Relaxed structures: I41/amd TiO2(101) on Pnnm FeP2(001)

3 cells of TiO2(101) on 2 of FeP2(001), with [13-1] along [110]; the film is strained by −1.0% and −4.0% in the plane and +2.6% along its normal. The learned potential PET-MAD placed the film on the substrate, for up to three pairs of terminations. DFT then relaxed up to 6 Å on each side of the interface, with the rest of the substrate held and the rest of the film rigid, and the same atoms of each slab alone.

The interface (34 Fe, 72 O, 68 P and 36 Ti atoms), relaxed in r2SCAN+rVV10:
210
Lattice="4.9182 5.6211 0 -4.9182 5.6211 0 0 0 57.6" pbc="T T F"
P 0.801 2.02 7.091
P -0.792 3.601 7.087
Fe -4.915 5.622 7.104
Fe 0.003 5.622 7.104
P 0.801 7.641 7.091
P -0.792 9.222 7.087
Fe -2.457 2.813 8.315
Fe 2.461 2.813 8.315
P -3.294 4.885 8.286
P 1.624 4.885 8.286
P -1.616 6.364 8.289
P 3.302 6.364 8.289
Fe 0.003 0.002 9.716
P 0.84 2.074 9.693
P -0.838 3.555 9.692
Fe 0.003 5.623 9.716
P 0.84 7.695 9.693
P -0.838 9.176 9.692
Fe -2.459 2.811 11.034
Fe 2.46 2.811 11.034
P -3.299 4.89 11.032
P 1.619 4.89 11.032
P -1.617 6.352 11.032
P 3.301 6.352 11.032
Fe 0 0 12.376
P 0.84 2.076 12.376
P -0.84 3.545 12.376
Fe 0 5.621 12.376
P 0.84 7.697 12.376
P -0.84 9.166 12.376
Fe -2.459 2.81 13.732
Fe 2.459 2.81 13.732
P -3.299 4.886 13.732
P 1.619 4.886 13.732
P -1.619 6.356 13.732
P 3.299 6.356 13.732
Fe 0 0 15.087
P 0.84 2.076 15.087
P -0.84 3.545 15.087
Fe 0 5.621 15.087
P 0.84 7.697 15.087
P -0.84 9.166 15.087
Fe -2.459 2.81 16.442
Fe 2.459 2.81 16.442
P -3.299 4.886 16.442
P 1.619 4.886 16.442
P -1.619 6.356 16.442
P 3.299 6.356 16.442
Fe 0 0 17.798
P 0.84 2.076 17.798
P -0.84 3.545 17.798
Fe 0 5.621 17.798
P 0.84 7.697 17.798
P -0.84 9.166 17.798
Fe -2.459 2.81 19.153
Fe 2.459 2.81 19.153
P -3.299 4.886 19.153
P 1.619 4.886 19.153
P -1.619 6.356 19.153
P 3.299 6.356 19.153
Fe 0 0 20.508
P 0.84 2.076 20.508
P -0.84 3.545 20.508
Fe 0 5.621 20.508
P 0.84 7.697 20.508
P -0.84 9.166 20.508
Fe -2.459 2.81 21.864
Fe 2.459 2.81 21.864
P -3.299 4.886 21.864
P 1.619 4.886 21.864
P -1.619 6.356 21.864
P 3.299 6.356 21.864
Fe 0 0 23.219
P 0.84 2.076 23.219
P -0.84 3.545 23.219
Fe 0 5.621 23.219
P 0.84 7.697 23.219
P -0.84 9.166 23.219
Fe 2.454 2.81 24.554
P -3.313 4.89 24.589
P 1.622 4.889 24.58
P -1.62 6.358 24.572
P 3.304 6.353 24.602
Fe 2.454 8.433 24.595
P 0.832 2.061 25.902
P -0.811 3.551 25.903
Fe 0.006 5.628 25.935
Fe 4.906 5.617 25.938
P 0.813 7.7 25.89
P -0.884 9.179 25.93
Fe 2.41 2.786 27.223
Fe -2.423 2.827 27.279
P -3.296 4.875 27.286
P -1.635 6.359 27.3
P 1.615 4.876 27.354
P 3.344 6.333 27.487
P 0.751 7.766 28.297
P -0.795 3.626 28.502
P 0.847 2.072 28.718
Fe -4.805 5.52 28.667
Fe 0.027 5.703 28.663
P -0.915 9.106 28.667
O 1.316 2.546 30.233
O -3.684 4.789 30.174
O 1.277 6.064 30.21
O -1.365 6.355 30.663
O -1.554 2.611 30.882
Ti -1.997 4.514 30.873
Ti 2.928 6.368 30.974
Ti -1.783 8.251 30.994
O 3.34 4.503 31.199
O -0.027 8.229 31.706
O -0.149 0.788 31.802
O -0.17 4.472 31.818
Ti 0.241 6.294 31.904
Ti 0.241 10.195 31.913
Ti 0.213 2.629 31.967
O 2.042 2.561 32.59
O -2.828 4.512 32.559
O 2.043 6.454 32.594
O -0.125 2.622 33.822
O -0.122 6.374 33.797
O -0.094 10.13 33.803
Ti 1.698 2.627 34.517
Ti -3.226 4.501 34.513
Ti 1.677 6.383 34.533
O 2.035 4.504 34.605
O 2.024 8.254 34.647
O -2.888 6.372 34.651
O -1.43 4.504 35.349
O 3.473 6.375 35.346
O -1.436 8.255 35.345
Ti -1.107 2.631 35.518
Ti 3.811 4.504 35.518
Ti -1.107 6.378 35.518
O 0.706 2.619 36.19
O 0.706 6.367 36.19
O 0.706 10.114 36.19
O -1.457 2.646 37.416
O 3.461 4.519 37.416
O -1.457 6.393 37.416
Ti 0.355 2.633 38.079
Ti 0.355 6.38 38.079
Ti 0.355 10.128 38.079
O 0.685 4.506 38.261
O -4.234 6.38 38.261
O 0.684 8.254 38.261
O 2.137 2.632 38.957
O -2.781 4.506 38.957
O 2.137 6.38 38.957
Ti 2.468 4.504 39.128
Ti -2.451 6.378 39.128
Ti 2.468 8.252 39.128
O -0.638 2.619 39.8
O -0.638 6.367 39.8
O -0.638 10.114 39.8
O 2.117 4.519 41.026
O -2.801 6.393 41.026
O 2.117 8.267 41.026
Ti -0.989 2.633 41.69
Ti 3.929 4.507 41.69
Ti -0.989 6.38 41.69
O -0.659 0.759 41.871
O -0.659 4.506 41.871
O -0.659 8.254 41.871
O 0.794 2.632 42.567
O 0.794 6.38 42.567
O 0.794 10.127 42.567
Ti 1.124 4.504 42.738
Ti -3.794 6.378 42.738
Ti 1.124 8.252 42.738
O -1.982 2.619 43.41
O 2.936 4.493 43.41
O -1.982 6.367 43.41
O 0.774 4.519 44.637
O -4.145 6.393 44.637
O 0.774 8.267 44.637
Ti 2.586 4.507 45.3
Ti -2.333 6.38 45.3
Ti 2.586 8.254 45.3
O -2.003 4.506 45.481
O 2.915 6.38 45.481
O -2.003 8.254 45.481
O -0.545 2.635 46.155
O -0.545 6.382 46.155
O -0.545 10.13 46.155
Ti -0.177 0.758 46.292
Ti -0.177 4.506 46.292
Ti -0.177 8.253 46.292
O 1.561 4.505 47.016
O -3.357 6.379 47.016
O 1.562 8.252 47.016
O -0.659 0.76 48.192
O -0.659 4.507 48.192
O -0.659 8.254 48.192
O 1.537 2.632 49.036
O -3.381 4.506 49.036
Ti 1.185 4.505 49.038
Ti -3.733 6.379 49.038
O 1.537 6.38 49.036
Ti 1.185 8.253 49.038
Ti -1.513 4.505 49.764
Ti 3.405 6.379 49.764
Ti -1.513 8.253 49.764
O -1.993 2.632 50.005
O 2.925 4.506 50.005
O -1.993 6.379 50.005
O 0.112 0.758 50.547
O 0.112 4.506 50.547
O 0.112 8.253 50.547

The strained slab of I41/amd TiO2(101) alone (72 O and 36 Ti atoms), relaxed in r2SCAN+rVV10:
108
Lattice="4.9182 5.6211 0 -4.9182 5.6211 0 0 0 33.6" pbc="T T F"
O 1.333 2.643 6.657
O -3.585 4.517 6.657
O 1.333 6.391 6.657
O -1.483 2.642 7.22
O 3.435 4.516 7.22
O -1.483 6.39 7.22
Ti -1.973 4.516 7.445
Ti 2.945 6.389 7.445
Ti -1.973 8.263 7.445
O -0.088 0.769 8.171
Ti 0.253 2.642 8.17
O -0.088 4.516 8.171
Ti 0.253 6.389 8.17
O -0.088 8.264 8.171
Ti 0.253 10.136 8.17
O 2.1 2.639 9.02
O -2.818 4.513 9.02
O 2.1 6.387 9.02
O -0.128 2.643 10.195
O -0.128 6.391 10.195
O -0.127 10.138 10.195
Ti 1.608 2.64 10.923
Ti -3.311 4.513 10.923
Ti 1.608 6.387 10.923
O 1.988 4.512 11.039
O -2.931 6.386 11.039
O 1.988 8.26 11.039
O -1.482 4.514 11.771
O 3.436 6.388 11.771
O -1.482 8.261 11.771
Ti -1.154 2.638 11.905
Ti 3.764 4.512 11.905
Ti -1.154 6.386 11.905
O 0.659 2.627 12.576
O 0.659 6.374 12.576
O 0.659 10.122 12.576
O -1.504 2.653 13.803
O 3.414 4.527 13.803
O -1.504 6.401 13.803
Ti 0.308 2.641 14.466
Ti 0.308 6.388 14.466
Ti 0.308 10.136 14.466
O 0.638 0.767 14.647
O 0.637 4.514 14.647
O 0.638 8.261 14.647
O 2.09 2.64 15.344
O -2.828 4.514 15.344
O 2.09 6.387 15.344
Ti 2.421 4.512 15.515
Ti -2.498 6.386 15.515
Ti 2.421 8.259 15.515
O -0.685 2.627 16.186
O -0.685 6.374 16.186
O -0.685 10.122 16.186
O 2.07 4.527 17.413
O -2.848 6.401 17.413
O 2.07 8.274 17.413
Ti -1.036 2.641 18.076
Ti 3.882 4.514 18.076
Ti -1.036 6.388 18.076
O -0.706 4.514 18.258
O 4.212 6.388 18.258
O -0.706 8.261 18.258
O 0.747 2.64 18.954
O 0.747 6.388 18.954
O 0.747 10.135 18.954
Ti 1.077 4.512 19.125
Ti -3.841 6.386 19.125
Ti 1.077 8.259 19.125
O -2.029 2.627 19.797
O 2.889 4.501 19.797
O -2.029 6.374 19.797
O 0.727 4.527 21.023
O -4.192 6.401 21.023
O 0.727 8.274 21.023
Ti 2.538 4.514 21.686
Ti -2.38 6.388 21.686
Ti 2.538 8.262 21.686
O -2.05 4.514 21.868
O 2.868 6.388 21.868
O -2.05 8.261 21.868
O -0.592 2.643 22.542
O -0.592 6.39 22.542
O -0.592 10.137 22.542
Ti -0.224 0.766 22.679
Ti -0.224 4.513 22.679
Ti -0.224 8.261 22.679
O 1.514 4.513 23.403
O -3.404 6.387 23.403
O 1.515 8.26 23.403
O -0.707 4.515 24.578
O 4.212 6.388 24.578
O -0.707 8.262 24.578
O 1.49 2.64 25.423
O -3.428 4.514 25.423
Ti 1.138 4.513 25.425
Ti -3.78 6.387 25.425
O 1.49 6.388 25.423
Ti 1.138 8.26 25.425
Ti -1.56 4.513 26.151
Ti 3.358 6.387 26.151
Ti -1.56 8.261 26.151
O -2.04 2.64 26.392
O 2.878 4.514 26.392
O -2.04 6.387 26.392
O 0.065 0.766 26.933
O 0.065 4.514 26.933
O 0.065 8.261 26.933
